Relaxed point defects in LiTa3O8 (P21/c)

Each is one defect in a periodic cell, named by the atoms that it adds and removes. Nearby atoms may have rearranged, and its site needn't be the most stable one. Unless it was free, the lattice is the bulk crystal's, which may come from another functional.

One O vacancy (Li8O63Ta24, charge +2), loosely relaxed in r2SCAN:
95
Lattice="7.4633 -5.0443 0.0059 7.4633 5.0443 0.0059 2.9227 0 14.5844" pbc="T T T"
O 2.442 -0.518 0.543
O 9.959 -0.515 0.593
O 6.138 -2.166 0.705
O 6.134 2.849 0.696
Li 8.863 -3.776 1.218
Ta 5.216 1.218 1.153
Li 8.896 1.242 1.167
Ta 12.692 1.261 1.158
O 7.023 0.326 1.431
O 14.47 0.324 1.413
O 3.554 2.135 1.471
O 11.021 2.153 1.464
O 12.161 -0.412 2.25
O 8.502 3.033 2.243
O 8.524 -2.017 2.263
O 4.684 -0.417 2.261
Ta 2.94 -1.307 2.429
Ta 6.817 -1.294 2.388
Ta 6.786 3.734 2.36
Ta 10.432 -1.315 2.464
O 5.836 -2.965 3.124
O 5.828 2.078 3.134
O 9.582 0.339 3.178
O 2.102 0.355 3.161
O 10.54 -2.181 4.142
O 10.511 2.866 4.107
O 14.276 -0.451 4.161
O 6.813 -0.45 4.16
Ta 9.686 -3.841 4.856
Ta 5.834 1.199 4.913
Ta 9.69 1.205 4.858
Ta 13.304 1.232 4.923
O 7.949 -2.942 5.041
O 4.122 0.487 5.032
O 11.598 0.506 5.024
O 7.947 2.094 5.015
O 9.086 -0.388 5.834
O 9.085 4.643 5.816
O 5.623 -2.196 5.869
O 5.615 2.835 5.851
Li 3.778 -1.283 6.124
Li 11.24 -1.302 6.096
Ta 7.401 3.759 6.076
Ta 7.427 -1.3 6.174
O 6.505 0.326 6.583
O 13.969 0.326 6.582
O 10.167 -3.059 6.731
O 10.199 1.994 6.723
O 7.646 2.991 7.819
O 7.658 -2.004 7.9
O 3.883 -0.325 8.029
O 11.372 -0.348 7.983
Ta 10.412 -3.74 8.425
Li 6.535 1.231 8.376
Ta 10.464 1.286 8.407
Li 14.076 1.284 8.41
O 12.217 -2.859 8.748
O 8.769 -4.691 8.804
O 8.808 0.377 8.816
O 12.25 2.193 8.759
O 9.929 2.921 9.543
Ta 8.152 3.699 9.549
O 9.892 -2.12 9.58
Ta 12.029 -1.196 9.627
O 6.257 -0.484 9.554
O 13.747 -0.494 9.578
Ta 4.554 -1.206 9.658
Ta 8.154 -1.212 9.722
O 11.08 0.439 10.444
O 3.572 0.44 10.495
O 7.346 2.161 10.495
O 7.294 -2.846 10.577
O 12.001 -2.047 11.444
O 15.83 -0.483 11.384
O 8.228 -0.385 11.451
O 12.045 3.032 11.514
Ta 15.01 1.003 12.015
Ta 10.993 -3.57 12.139
Ta 7.46 1.269 12.182
Ta 11.104 1.301 12.203
O 9.262 -2.946 12.326
O 13.184 0.416 12.315
O 9.372 1.969 12.346
O 5.673 0.39 12.367
O 14.323 -2.13 13.124
O 10.883 -0.299 13.185
O 3.151 -0.205 13.228
Ta 4.783 -1.027 13.445
Ta 12.661 -1.231 13.5
Li 8.85 3.704 13.509
Li 9.186 -1.134 13.566
O 11.704 -2.851 13.86
O 11.83 2.208 13.864
O 7.919 0.493 14.021
O 15.298 0.691 13.962

One Ta vacancy (Li8O64Ta23, charge -5), loosely relaxed in r2SCAN:
95
Lattice="7.4633 -5.0443 0.0059 7.4633 5.0443 0.0059 2.9227 0 14.5844" pbc="T T T"
O 2.44 -0.516 0.55
O 6.143 -2.182 0.648
O 9.941 -0.509 0.556
O 6.14 2.883 0.639
Li 8.9 1.222 1.226
Ta 5.254 1.289 1.194
Ta 12.744 1.252 1.172
Li 8.899 -3.833 1.257
O 7.038 0.321 1.329
O 14.494 0.318 1.441
O 3.539 2.139 1.436
O 11.033 2.115 1.463
O 8.524 -2.019 2.215
O 4.704 -0.436 2.192
O 12.166 -0.432 2.245
O 8.526 2.996 2.242
Ta 6.811 -1.267 2.382
Ta 6.792 3.698 2.43
Ta 2.964 -1.337 2.478
Ta 10.414 -1.292 2.452
O 5.841 2.082 3.048
O 5.84 -2.911 3.087
O 2.159 0.34 3.132
O 9.58 0.325 3.154
O 6.815 -0.355 4.013
O 10.547 -2.188 4.093
O 14.33 -0.527 4.141
O 10.555 2.911 4.119
O 7.95 -3.143 4.847
Ta 9.671 -3.838 4.867
O 11.706 0.59 4.949
O 4.152 0.475 5.047
Ta 9.762 1.058 4.966
Ta 13.424 1.49 5.037
O 7.987 2.049 5.099
Ta 5.963 1.009 5.183
O 5.622 2.871 5.789
O 9.087 4.629 5.812
O 5.404 -2.128 5.888
O 9.429 -0.381 5.925
Li 11.254 -1.222 6.002
Li 3.723 -1.231 6.076
Ta 7.364 3.731 6.067
O 13.975 0.346 6.583
O 10.191 -3.07 6.721
O 6.397 0.449 6.792
O 10.208 2.097 6.758
O 7.62 3.106 7.868
O 7.67 -2.221 8.012
O 3.833 -0.315 8.035
O 11.376 -0.311 8.017
Li 14.019 1.297 8.278
Ta 10.382 -3.713 8.427
Li 6.617 1.282 8.448
Ta 10.407 1.296 8.398
O 8.776 -4.671 8.823
O 12.218 -2.85 8.751
O 8.76 0.408 8.769
O 12.208 2.196 8.764
Ta 8.078 -1.313 9.455
O 9.942 -2.077 9.58
O 6.209 -0.476 9.593
O 13.681 -0.483 9.583
O 9.874 2.932 9.556
Ta 4.51 -1.203 9.656
Ta 11.969 -1.218 9.677
Ta 8.104 3.791 9.69
O 3.564 0.447 10.47
O 11.031 0.441 10.457
O 7.319 2.177 10.493
O 7.337 -2.824 10.585
O 8.24 -0.349 11.42
O 15.695 -0.341 11.403
O 12.012 -2.083 11.466
O 11.984 2.962 11.454
Ta 11.055 -3.746 12.249
Ta 7.482 1.173 12.154
Ta 11.036 1.294 12.23
Ta 14.911 1.287 12.195
O 5.657 0.417 12.347
O 13.14 0.428 12.348
O 9.343 2.047 12.328
O 9.35 -3.021 12.362
O 14.287 -2.122 13.104
O 10.814 -0.34 13.145
O 6.803 -2.14 13.157
O 3.328 -0.338 13.159
Ta 12.66 -1.253 13.455
Ta 5.144 -1.243 13.467
Li 8.96 -1.21 13.46
Li 8.913 3.787 13.463
O 11.713 -2.865 13.906
O 11.695 2.168 13.9
O 15.4 0.522 14.033
O 7.913 0.563 14.014

One Ta vacancy (Li8O64Ta23, charge -4, atomic moments summing to 0.8 μB), loosely relaxed in r2SCAN:
95
Lattice="7.4633 -5.0443 0.0059 7.4633 5.0443 0.0059 2.9227 0 14.5844" pbc="T T T"
O 2.449 -0.514 0.559
O 9.946 -0.523 0.564
O 6.153 -2.19 0.661
O 6.143 2.856 0.688
Li 8.921 -3.843 1.245
Ta 5.235 1.241 1.151
Li 8.898 1.219 1.209
Ta 12.724 1.246 1.177
O 7.035 0.314 1.372
O 14.502 0.317 1.469
O 3.56 2.128 1.459
O 11.031 2.114 1.464
O 8.533 -2.043 2.216
O 4.708 -0.44 2.205
O 12.173 -0.438 2.25
O 8.528 2.993 2.25
Ta 6.823 -1.307 2.37
Ta 10.418 -1.281 2.438
Ta 6.808 3.713 2.421
Ta 2.963 -1.337 2.491
O 5.831 -2.922 3.102
O 2.141 0.333 3.138
O 5.839 2.066 3.108
O 9.583 0.318 3.154
O 6.832 -0.394 4.045
O 10.548 -2.183 4.098
O 10.568 2.899 4.122
O 14.285 -0.579 4.174
Ta 9.648 -3.793 4.847
O 7.923 -3.163 4.834
Ta 5.89 1.054 4.92
O 4.147 0.442 4.952
O 11.685 0.563 4.981
Ta 9.742 1.051 4.971
Ta 13.392 1.462 5.054
O 8.002 2.074 5.056
O 5.623 2.798 5.831
O 9.118 4.639 5.824
O 5.424 -2.13 5.908
O 9.372 -0.386 5.921
Li 3.719 -1.255 6.078
Li 11.206 -1.218 6.053
Ta 7.451 3.73 6.077
O 13.986 0.318 6.575
O 10.217 -3.086 6.696
O 6.319 0.731 6.744
O 10.191 2.09 6.757
O 7.642 3.113 7.869
O 7.657 -2.202 7.998
O 3.849 -0.32 8.028
O 11.369 -0.304 8.021
Li 13.993 1.32 8.259
Ta 10.411 -3.717 8.417
Ta 10.399 1.306 8.409
Li 6.631 1.329 8.53
O 8.792 -4.659 8.818
O 12.224 -2.842 8.758
O 8.753 0.408 8.765
O 12.205 2.199 8.766
Ta 8.088 -1.321 9.454
O 9.945 -2.081 9.568
O 6.215 -0.465 9.575
O 13.689 -0.482 9.582
O 9.874 2.94 9.561
Ta 4.52 -1.203 9.666
Ta 11.971 -1.205 9.682
Ta 8.12 3.829 9.705
O 3.57 0.448 10.465
O 11.029 0.445 10.463
O 7.319 2.184 10.479
O 7.332 -2.824 10.581
O 8.242 -0.349 11.413
O 15.704 -0.336 11.415
O 12.015 -2.078 11.47
O 11.99 2.963 11.46
Ta 7.477 1.182 12.116
Ta 11.055 -3.746 12.246
Ta 11.036 1.297 12.237
Ta 14.908 1.306 12.2
O 5.663 0.417 12.344
O 9.337 2.042 12.338
O 9.35 -3.02 12.365
O 13.147 0.428 12.353
O 14.296 -2.13 13.113
O 6.808 -2.139 13.165
O 3.332 -0.335 13.165
O 10.82 -0.336 13.157
Ta 12.667 -1.258 13.447
Li 8.977 -1.223 13.438
Ta 5.144 -1.236 13.473
Li 8.91 3.775 13.465
O 11.718 -2.866 13.904
O 11.697 2.174 13.906
O 7.913 0.54 14.006
O 15.405 0.518 14.045

One interstitial O atom (Li8O65Ta24, charge -2), loosely relaxed in r2SCAN:
97
Lattice="7.4633 -5.0443 0.0059 7.4633 5.0443 0.0059 2.9227 0 14.5844" pbc="T T T"
O 9.927 -0.507 0.589
O 6.142 -2.211 0.727
O 2.102 -0.732 0.761
O 6.033 2.834 0.762
Ta 5.12 1.112 0.958
Li 8.761 1.275 1.023
Li 8.897 -3.842 1.131
Ta 12.699 1.199 1.173
O 6.957 0.332 1.519
O 14.447 0.268 1.511
O 3.514 2.134 1.503
O 11.021 2.09 1.53
O 4.611 -0.465 2.16
O 8.464 -2.016 2.272
O 12.107 -0.431 2.306
Ta 2.856 -1.365 2.427
Ta 6.754 -1.303 2.406
Ta 10.383 -1.339 2.432
O 8.405 2.879 2.439
Ta 6.717 3.643 2.415
O 5.802 -2.974 3.178
O 2.104 0.303 3.235
O 9.548 0.307 3.236
O 5.743 2.037 3.201
O 10.473 -2.205 4.135
O 6.751 -0.462 4.193
O 14.206 -0.48 4.202
O 10.482 2.835 4.167
Ta 9.664 -3.841 4.904
Ta 9.656 1.203 4.888
Ta 5.8 1.204 4.958
Ta 13.274 1.182 4.951
O 7.911 -2.969 5.054
O 4.1 0.461 5.075
O 11.564 0.469 5.071
O 7.902 2.067 5.109
O 5.591 -2.225 5.889
O 9.052 -0.414 5.854
O 5.58 2.829 5.917
O 9.04 4.635 5.852
Li 3.735 -1.308 6.149
Ta 7.383 -1.309 6.183
Li 11.184 -1.301 6.183
Ta 7.383 3.733 6.213
O 6.48 0.31 6.63
O 13.944 0.325 6.632
O 10.154 -3.046 6.729
O 10.181 1.99 6.739
O 7.666 -2.011 7.879
O 7.636 3.03 7.914
O 3.868 -0.303 7.976
O 11.353 -0.315 7.984
Ta 10.355 -3.761 8.455
Li 6.538 1.309 8.46
Ta 10.47 1.32 8.453
Li 14.169 1.256 8.513
O 12.2 -2.826 8.736
O 12.258 2.243 8.711
O 8.73 -4.661 8.768
O 8.793 0.423 8.785
O 6.266 -0.461 9.48
O 9.93 2.984 9.518
O 9.891 -2.065 9.554
Ta 4.552 -1.169 9.645
O 13.733 -0.484 9.565
Ta 8.153 -1.161 9.715
Ta 12.016 -1.183 9.658
Ta 8.128 3.727 9.827
O 3.512 0.466 10.383
O 11.099 0.499 10.425
O 7.346 -2.819 10.481
O 7.341 2.182 10.571
O 12.065 -2.033 11.433
O 8.255 -0.326 11.406
O 15.766 -0.291 11.413
O 12.077 3.027 11.419
O 5.631 0.464 12.022
O 9.4 2.198 12.135
Ta 11.133 -3.7 12.157
Ta 11.089 1.439 12.24
Ta 14.961 1.373 12.176
O 9.4 -2.981 12.339
O 13.258 0.453 12.33
Ta 7.513 1.224 12.396
O 6.846 -2.105 13.128
O 14.394 -2.091 13.142
O 3.438 -0.252 13.15
O 10.975 -0.285 13.077
Ta 12.707 -1.181 13.438
Li 9.035 3.831 13.418
Li 9.296 -1.254 13.493
Ta 5.299 -1.004 13.47
O 11.768 -2.81 13.849
O 11.772 2.29 13.836
O 8.811 0.668 13.85
O 15.423 0.539 14.035
O 6.609 0.475 14.114

One interstitial O atom (Li8O65Ta24, charge -1, atomic moments summing to 0.9 μB), loosely relaxed in r2SCAN:
97
Lattice="7.4633 -5.0443 0.0059 7.4633 5.0443 0.0059 2.9227 0 14.5844" pbc="T T T"
O 9.923 -0.514 0.592
O 6.132 -2.199 0.726
O 2.132 -0.642 0.725
O 6.056 2.838 0.738
Ta 5.134 1.168 1.066
Li 8.782 1.268 1.05
Li 8.842 -3.813 1.161
Ta 12.679 1.215 1.163
O 6.963 0.334 1.507
O 14.44 0.288 1.491
O 3.517 2.144 1.527
O 11.007 2.126 1.51
O 4.615 -0.444 2.214
O 8.468 -2.01 2.276
O 12.111 -0.422 2.294
Ta 2.861 -1.342 2.446
Ta 6.756 -1.305 2.406
O 8.42 2.921 2.387
Ta 6.728 3.68 2.405
Ta 10.377 -1.311 2.455
O 5.8 -2.969 3.171
O 2.089 0.323 3.226
O 9.55 0.332 3.225
O 5.744 2.035 3.154
O 10.473 -2.188 4.144
O 6.757 -0.452 4.185
O 14.211 -0.471 4.188
O 10.478 2.853 4.159
Ta 9.658 -3.833 4.903
Ta 5.8 1.208 4.943
Ta 9.652 1.208 4.898
Ta 13.273 1.192 4.949
O 7.91 -2.958 5.054
O 4.099 0.477 5.062
O 11.563 0.481 5.064
O 7.903 2.081 5.084
O 9.047 -0.402 5.847
O 9.041 4.643 5.847
O 5.587 -2.215 5.882
O 5.583 2.837 5.891
Li 3.738 -1.298 6.144
Ta 7.375 -1.303 6.179
Li 11.191 -1.297 6.178
Ta 7.384 3.737 6.205
O 6.471 0.322 6.613
O 13.944 0.327 6.623
O 10.156 -3.046 6.733
O 10.179 1.995 6.735
O 7.66 -2.003 7.876
O 7.636 3.03 7.906
O 3.867 -0.314 7.977
O 11.351 -0.326 7.989
Li 6.545 1.299 8.447
Ta 10.466 1.31 8.444
Ta 10.374 -3.761 8.45
Li 14.162 1.256 8.503
O 12.208 -2.84 8.731
O 12.253 2.228 8.715
O 8.737 -4.666 8.776
O 8.791 0.415 8.782
O 6.264 -0.463 9.496
O 9.926 2.969 9.53
O 9.895 -2.077 9.553
Ta 4.555 -1.18 9.641
O 13.731 -0.497 9.568
Ta 8.156 -1.174 9.712
Ta 12.016 -1.202 9.66
Ta 8.145 3.757 9.798
O 3.534 0.459 10.393
O 11.094 0.479 10.424
O 7.346 -2.834 10.475
O 7.356 2.185 10.576
O 12.054 -2.047 11.442
O 8.252 -0.329 11.401
O 15.767 -0.309 11.417
O 12.086 3.018 11.423
O 5.646 0.456 12.11
Ta 11.115 -3.721 12.169
Ta 11.12 1.407 12.206
Ta 14.951 1.356 12.168
O 9.423 2.146 12.185
O 9.391 -2.994 12.341
O 13.239 0.439 12.328
Ta 7.502 1.255 12.327
O 6.845 -2.117 13.122
O 3.421 -0.284 13.136
O 10.947 -0.279 13.11
O 14.38 -2.109 13.16
Ta 12.689 -1.197 13.45
Li 9.023 3.834 13.415
Li 9.279 -1.292 13.48
Ta 5.264 -1.078 13.48
O 8.722 0.606 13.847
O 11.781 2.269 13.845
O 11.766 -2.831 13.864
O 15.408 0.539 14.031
O 6.791 0.406 14.187

One interstitial O atom (Li8O65Ta24, charge -3, atomic moments summing to 0.8 μB), loosely relaxed in r2SCAN:
97
Lattice="7.4633 -5.0443 0.0059 7.4633 5.0443 0.0059 2.9227 0 14.5844" pbc="T T T"
O 9.907 -0.48 0.589
O 6.136 -2.211 0.73
O 2.085 -0.736 0.761
O 6.062 2.827 0.755
Ta 5.116 1.092 0.93
Li 8.758 1.286 1.04
Li 8.883 -3.839 1.141
Ta 12.69 1.196 1.18
O 6.96 0.333 1.527
O 14.452 0.279 1.511
O 11.018 2.09 1.533
O 3.539 2.172 1.483
O 4.605 -0.465 2.165
O 8.453 -2.016 2.269
O 12.13 -0.424 2.318
Ta 2.846 -1.359 2.433
Ta 6.743 -1.302 2.403
Ta 10.37 -1.324 2.393
Ta 6.701 3.644 2.396
O 8.401 2.888 2.458
O 5.796 -2.976 3.183
O 2.112 0.317 3.231
O 9.558 0.323 3.238
O 5.745 2.049 3.215
O 10.458 -2.196 4.128
O 6.747 -0.459 4.198
O 14.214 -0.477 4.211
O 10.485 2.84 4.173
Ta 9.677 -3.812 4.897
Ta 9.662 1.206 4.893
Ta 5.804 1.213 4.961
Ta 13.28 1.178 4.952
O 7.904 -2.968 5.055
O 4.103 0.467 5.078
O 11.568 0.465 5.079
O 7.904 2.065 5.116
O 9.046 4.642 5.85
O 5.586 -2.224 5.888
O 9.048 -0.414 5.855
O 5.581 2.834 5.922
Li 3.735 -1.305 6.144
Ta 7.379 -1.308 6.181
Li 11.186 -1.301 6.174
Ta 7.395 3.744 6.206
O 6.478 0.312 6.635
O 13.947 0.329 6.64
O 10.156 -3.041 6.735
O 10.185 1.992 6.744
O 7.66 -2.013 7.874
O 7.638 3.032 7.908
O 3.866 -0.309 7.972
O 11.353 -0.322 7.979
Ta 10.359 -3.764 8.458
Li 6.546 1.307 8.469
Ta 10.464 1.311 8.458
Li 14.171 1.256 8.516
O 12.209 -2.832 8.732
O 12.258 2.235 8.71
O 8.731 -4.657 8.769
O 8.792 0.414 8.776
O 6.261 -0.464 9.486
O 9.928 2.978 9.514
O 9.904 -2.07 9.553
Ta 4.55 -1.177 9.645
O 13.73 -0.486 9.56
Ta 8.151 -1.177 9.721
Ta 12.012 -1.19 9.657
Ta 8.123 3.722 9.824
O 3.521 0.463 10.381
O 11.098 0.491 10.417
O 7.34 -2.833 10.472
O 7.339 2.191 10.575
O 12.068 -2.04 11.428
O 8.248 -0.326 11.391
O 15.764 -0.292 11.411
O 12.075 3.017 11.414
O 5.627 0.465 12.039
O 9.402 2.201 12.13
Ta 11.142 -3.707 12.169
Ta 11.083 1.43 12.248
Ta 14.966 1.37 12.179
O 9.404 -2.985 12.339
O 13.257 0.453 12.329
Ta 7.518 1.225 12.409
O 6.839 -2.112 13.13
O 14.393 -2.073 13.146
O 3.425 -0.269 13.144
O 10.972 -0.3 13.055
Ta 12.716 -1.183 13.428
Li 9.024 3.826 13.417
Li 9.297 -1.261 13.483
Ta 5.299 -1.003 13.473
O 8.833 0.645 13.844
O 11.77 2.282 13.835
O 11.767 -2.817 13.852
O 15.426 0.536 14.036
O 6.612 0.462 14.136

One interstitial Ta atom (Li8O64Ta25, charge +5), loosely relaxed in r2SCAN:
97
Lattice="7.4633 -5.0443 0.0059 7.4633 5.0443 0.0059 2.9227 0 14.5844" pbc="T T T"
O 10.001 -0.536 0.635
O 2.41 -0.367 0.578
O 6.195 -2.14 0.73
O 6.128 2.95 0.777
Ta 5.269 1.268 1.123
Li 8.864 1.28 1.143
Ta 9.017 -3.747 1.232
Ta 12.669 1.37 1.195
O 7.027 0.373 1.44
O 10.996 2.216 1.428
O 7.246 -4.648 1.456
O 3.44 2.094 1.454
O 8.52 -2.086 2.241
O 4.725 -0.399 2.266
O 12.287 -0.349 2.319
O 8.548 3.075 2.315
Ta 6.766 -1.213 2.44
Ta 2.992 -1.321 2.547
Ta 10.511 -1.091 2.504
Ta 6.804 3.663 2.566
O 5.851 -2.925 3.13
O 2.109 0.448 3.06
O 9.59 0.389 3.211
O 5.859 2.099 3.184
O 10.538 -2.168 4.05
O 6.839 -0.395 4.176
O 14.312 -0.367 4.179
O 10.579 2.889 4.171
Ta 9.731 -3.745 4.975
O 4.141 0.52 5.015
Ta 5.862 1.224 5.032
Ta 9.69 1.218 5.016
Ta 13.312 1.264 4.982
O 7.969 -2.895 5.059
O 11.613 0.52 5.051
O 7.973 2.143 5.063
O 9.101 4.692 5.751
O 5.632 -2.146 5.886
O 9.095 -0.38 5.851
O 5.656 2.894 5.884
Li 3.807 -1.251 6.215
Ta 7.425 -1.3 6.231
Ta 7.446 3.789 6.21
Li 11.372 -1.208 6.267
O 6.521 0.351 6.642
O 13.985 0.372 6.61
O 10.222 -3.003 6.722
O 10.212 2.013 6.766
O 7.695 -2.004 7.914
O 7.712 3.08 7.894
O 3.923 -0.301 8.037
O 11.388 -0.313 8.074
Ta 10.469 -3.716 8.458
Li 6.623 1.312 8.519
Ta 10.462 1.314 8.495
Li 14.079 1.283 8.496
O 8.807 -4.631 8.784
O 12.254 -2.835 8.797
O 8.803 0.401 8.811
O 12.273 2.204 8.769
O 9.938 -2.097 9.602
O 6.291 -0.49 9.605
O 13.752 -0.488 9.609
O 9.945 2.96 9.598
Ta 4.584 -1.214 9.663
Ta 8.202 -1.196 9.732
Ta 12.042 -1.189 9.713
Ta 8.197 3.861 9.712
O 7.366 -2.848 10.532
O 3.568 0.451 10.453
O 11.084 0.468 10.5
O 7.361 2.194 10.485
O 15.758 -0.307 11.433
O 8.315 -0.359 11.458
O 12.071 2.999 11.529
O 12.06 -2.055 11.572
Ta 11.119 -3.737 12.145
Ta 7.451 1.255 12.103
Ta 15.027 1.363 12.183
O 5.689 0.435 12.327
Ta 11.049 1.326 12.254
O 9.34 2.031 12.349
O 9.425 -2.991 12.392
O 13.247 0.472 12.452
Li 8.555 3.679 12.951
O 14.298 -2.153 13.132
O 6.914 -2.112 13.207
O 3.428 -0.276 13.177
O 10.892 -0.307 13.215
Ta 5.224 -1.283 13.377
Li 9.059 -1.194 13.446
Ta 12.723 -1.124 13.436
O 11.718 2.239 13.937
O 7.924 0.566 14.042
O 11.78 -2.9 14.087
O 15.559 0.499 14.12
Li 9.746 4.488 14.507

One interstitial Ta atom (Li8O64Ta25, charge +4, atomic moments summing to 0.8 μB), loosely relaxed in r2SCAN:
97
Lattice="7.4633 -5.0443 0.0059 7.4633 5.0443 0.0059 2.9227 0 14.5844" pbc="T T T"
O 9.979 -0.553 0.615
O 2.388 -0.4 0.572
O 6.177 -2.156 0.75
O 6.164 2.959 0.755
Ta 5.323 1.277 1.105
Li 8.875 1.276 1.153
Ta 12.668 1.325 1.21
Ta 9.058 -3.679 1.265
O 10.996 2.208 1.435
O 7.201 -4.644 1.48
O 7.049 0.361 1.451
O 3.525 2.054 1.457
O 8.466 -2.032 2.314
O 4.712 -0.387 2.257
O 12.258 -0.363 2.308
O 8.538 3.086 2.327
Ta 2.986 -1.319 2.522
Ta 6.719 -1.221 2.453
Ta 10.46 -1.175 2.476
Ta 6.801 3.716 2.553
O 2.101 0.461 3.075
O 5.82 -2.926 3.162
O 9.641 0.407 3.216
O 5.868 2.112 3.174
O 10.53 -2.174 4.074
O 6.823 -0.388 4.193
O 14.306 -0.363 4.204
O 10.571 2.911 4.165
Ta 9.718 -3.754 4.97
O 4.138 0.525 5.02
Ta 5.854 1.242 5.011
Ta 9.689 1.219 4.97
Ta 13.306 1.265 5.001
O 7.966 -2.892 5.076
O 11.611 0.531 5.083
O 7.97 2.149 5.066
O 9.101 4.688 5.772
O 5.63 -2.14 5.905
O 9.091 -0.369 5.85
O 5.646 2.901 5.889
Li 3.803 -1.251 6.204
Ta 7.42 -1.276 6.226
Ta 7.441 3.787 6.211
Li 11.344 -1.217 6.25
O 6.516 0.371 6.638
O 13.99 0.373 6.632
O 10.22 -3.008 6.729
O 10.212 2.02 6.763
O 7.693 -1.993 7.912
O 7.704 3.074 7.9
O 3.924 -0.308 8.036
O 11.386 -0.317 8.06
Ta 10.473 -3.725 8.456
Li 6.625 1.309 8.511
Ta 10.464 1.319 8.472
Li 14.09 1.29 8.494
O 8.809 -4.634 8.788
O 12.257 -2.836 8.79
O 8.806 0.404 8.808
O 12.276 2.201 8.767
O 9.941 -2.097 9.595
O 6.292 -0.489 9.602
O 13.752 -0.488 9.604
O 9.946 2.959 9.59
Ta 4.589 -1.22 9.671
Ta 8.207 -1.197 9.725
Ta 12.041 -1.186 9.703
Ta 8.197 3.855 9.715
O 7.376 -2.847 10.53
O 3.579 0.451 10.452
O 11.089 0.463 10.493
O 7.365 2.192 10.489
O 8.319 -0.358 11.448
O 15.758 -0.31 11.43
O 12.072 2.989 11.517
O 12.063 -2.061 11.555
Ta 7.457 1.25 12.112
Ta 11.127 -3.742 12.153
Ta 11.055 1.333 12.244
Ta 15.026 1.364 12.189
O 5.697 0.429 12.33
O 9.347 2.043 12.338
O 9.431 -2.997 12.389
O 13.252 0.465 12.438
Li 8.558 3.691 12.962
O 14.302 -2.154 13.127
O 6.915 -2.118 13.2
O 3.425 -0.299 13.15
O 10.889 -0.31 13.194
Ta 5.225 -1.275 13.414
Ta 12.714 -1.132 13.42
Li 9.058 -1.208 13.464
O 11.729 2.218 13.93
O 7.957 0.561 14.022
O 11.786 -2.903 14.067
O 15.556 0.492 14.107
Li 9.778 4.508 14.514

O in place of one Li atom (Li7O65Ta24, charge +1, atomic moments summing to 1.7 μB), loosely relaxed in r2SCAN:
96
Lattice="7.4633 -5.0443 0.0059 7.4633 5.0443 0.0059 2.9227 0 14.5844" pbc="T T T"
O 2.535 -0.602 0.553
O 9.952 -0.525 0.583
O 6.096 -2.208 0.732
O 6.136 2.842 0.736
Ta 5.207 1.17 1.069
Li 8.863 1.248 1.099
O 8.284 -4.1 1.205
O 14.655 0.345 1.244
Ta 12.469 1.321 1.171
O 7.004 0.322 1.43
O 10.856 2.124 1.443
O 3.624 2.149 1.504
O 12.278 -0.412 2.216
O 8.5 -1.914 2.346
O 4.678 -0.43 2.252
O 8.439 3.107 2.286
Ta 6.751 -1.294 2.395
Ta 10.377 -1.341 2.409
Ta 2.867 -1.199 2.456
Ta 6.644 3.525 2.518
O 5.839 -3.028 3.091
O 9.666 0.353 3.184
O 5.841 1.989 3.207
O 2.142 0.365 3.254
O 10.551 -2.185 4.119
O 14.277 -0.412 4.109
O 10.52 2.853 4.078
O 6.782 -0.45 4.178
Ta 9.709 1.218 4.866
Ta 13.304 1.214 4.944
Ta 9.721 -3.779 4.953
O 7.953 2.097 5.044
O 7.953 -2.945 5.05
O 4.139 0.469 5.102
O 11.609 0.486 5.051
Ta 5.853 1.149 5.068
O 9.076 -0.395 5.809
O 9.092 4.667 5.836
O 5.627 -2.19 5.851
O 5.637 2.853 5.863
Li 3.759 -1.304 6.177
Ta 7.451 -1.33 6.183
Li 11.283 -1.268 6.185
Ta 7.449 3.74 6.179
O 13.978 0.326 6.577
O 10.206 -3.021 6.749
O 6.526 0.31 6.669
O 10.198 1.99 6.711
O 7.675 -2.03 7.878
O 7.678 3.047 7.872
O 3.883 -0.342 7.991
O 11.345 -0.34 7.994
Ta 10.432 1.285 8.425
Ta 10.458 -3.759 8.463
Li 6.65 1.295 8.531
Li 14.081 1.281 8.476
O 12.243 -2.847 8.722
O 12.23 2.188 8.717
O 8.775 -4.652 8.775
O 8.768 0.374 8.764
O 9.901 2.935 9.548
O 9.91 -2.108 9.563
O 6.264 -0.511 9.553
O 13.736 -0.489 9.553
Ta 4.555 -1.227 9.653
Ta 8.171 -1.222 9.735
Ta 12.025 -1.206 9.66
Ta 8.177 3.849 9.736
O 3.585 0.439 10.41
O 11.047 0.441 10.423
O 7.314 2.179 10.439
O 7.327 -2.875 10.472
O 12.024 -2.076 11.423
O 15.741 -0.355 11.436
O 8.273 -0.343 11.406
O 12.006 2.96 11.437
Ta 7.412 1.316 12.118
Ta 11.045 -3.729 12.204
Ta 11.03 1.308 12.203
Ta 14.895 1.312 12.168
O 9.332 -3.02 12.319
O 5.683 0.419 12.305
O 13.158 0.417 12.323
O 9.319 2.023 12.313
O 6.819 -2.138 13.098
O 14.291 -2.144 13.113
O 3.357 -0.317 13.15
O 10.827 -0.32 13.15
Li 8.99 -1.252 13.403
Ta 5.146 -1.234 13.422
Ta 12.625 -1.221 13.442
Li 8.943 3.812 13.401
O 11.691 -2.82 13.817
O 11.692 2.185 13.865
O 7.912 0.488 13.965
O 15.379 0.55 14.054
